Relaxed structures from a DFT study of one Ti atom on free-standing monolayer 1H-TaS2 with one Ta vacancy

They can include metastable forms and reference structures, such as a clean host or a free molecule. Learned potentials proposed many of the starting structures, and made any amorphous part.

A slab (S32Ta15Ti, net moment 2 μB), relaxed in rev-vdW-DF2:
48
Lattice="13.3021 0 0 -6.6511 11.52 0 0 0 17" pbc="T T F"
S 4.773 10.438 6.305
S 8.338 4.821 6.541
S 3.303 7.62 6.548
S 1.596 10.575 6.546
S 6.635 1.911 6.564
S 10.011 1.95 6.569
S 1.657 4.738 6.617
S -1.656 4.817 6.619
S 4.963 4.792 6.559
S -3.313 7.681 6.625
S -0.038 7.656 6.649
S 6.689 7.702 6.575
S -1.724 10.595 6.624
S -0.033 1.803 6.813
S 3.235 1.868 6.755
S -5.117 10.598 6.815
Ta 4.963 8.761 8.042
Ta 3.433 11.438 8.033
Ta 8.293 2.921 8.105
Ta 3.298 5.747 8.135
Ta 6.665 5.72 8.104
Ta 1.707 8.671 8.111
Ta -0.02 11.501 8.135
Ta -1.606 2.899 8.158
Ta 5.034 2.913 8.151
Ta 0.035 5.702 8.196
Ta 9.95 5.738 8.167
Ta -4.944 8.69 8.16
Ta -1.7 8.703 8.197
Ta 1.58 2.911 8.276
Ta -3.35 11.432 8.282
S 9.98 1.884 9.622
S 3.372 7.698 9.646
S 6.621 7.704 9.623
S 1.705 10.596 9.645
S 4.998 10.568 9.626
S 6.703 1.92 9.695
S -1.683 4.839 9.747
S 5.005 4.848 9.699
S 8.3 4.799 9.711
S -3.303 7.643 9.743
S 0.019 7.689 9.679
S 3.443 1.99 9.811
S 1.711 4.87 9.795
S -1.58 10.574 9.793
S -0.078 2.142 10.02
S -4.836 10.381 10.032
Ti 1.653 0.958 10.695

A slab (S32Ta15Ti, net moment 2 μB), relaxed in rev-vdW-DF2:
48
Lattice="13.3021 0 0 -6.6511 11.52 0 0 0 17" pbc="T T F"
S 6.652 1.898 6.93
S -1.658 4.812 6.914
S 1.648 4.818 6.923
S 4.97 4.811 6.933
S 8.333 4.811 6.929
S -3.312 7.685 6.918
S 0 7.68 6.915
S 3.303 7.684 6.923
S -1.66 10.545 6.918
S 1.655 10.55 6.914
S -0.004 1.917 6.97
S 3.309 1.913 6.961
S 9.989 1.913 6.959
S 6.649 7.697 6.96
S -4.997 10.565 6.969
S 4.989 10.565 6.97
Ti 13.3 0.002 8.501
Ta -1.673 2.944 8.5
Ta 1.666 2.938 8.5
Ta 5.04 2.901 8.5
Ta 8.265 2.909 8.5
Ta 6.659 5.705 8.5
Ta -3.299 5.777 8.5
Ta -0.014 5.791 8.5
Ta 3.31 5.769 8.5
Ta -4.938 8.608 8.5
Ta -1.637 8.624 8.5
Ta 1.629 8.636 8.5
Ta 4.941 8.608 8.5
Ta -3.273 11.493 8.5
Ta -0.001 11.489 8.5
Ta 3.265 11.498 8.5
S -0.004 1.917 10.031
S 3.31 1.913 10.039
S 9.989 1.913 10.041
S 6.649 7.697 10.039
S -4.997 10.565 10.031
S 4.988 10.565 10.031
S 6.652 1.898 10.07
S -1.659 4.812 10.086
S 1.648 4.818 10.077
S 4.97 4.811 10.066
S 8.333 4.811 10.07
S -3.312 7.685 10.082
S 0 7.68 10.085
S 3.303 7.684 10.077
S -1.66 10.545 10.081
S 1.654 10.55 10.086
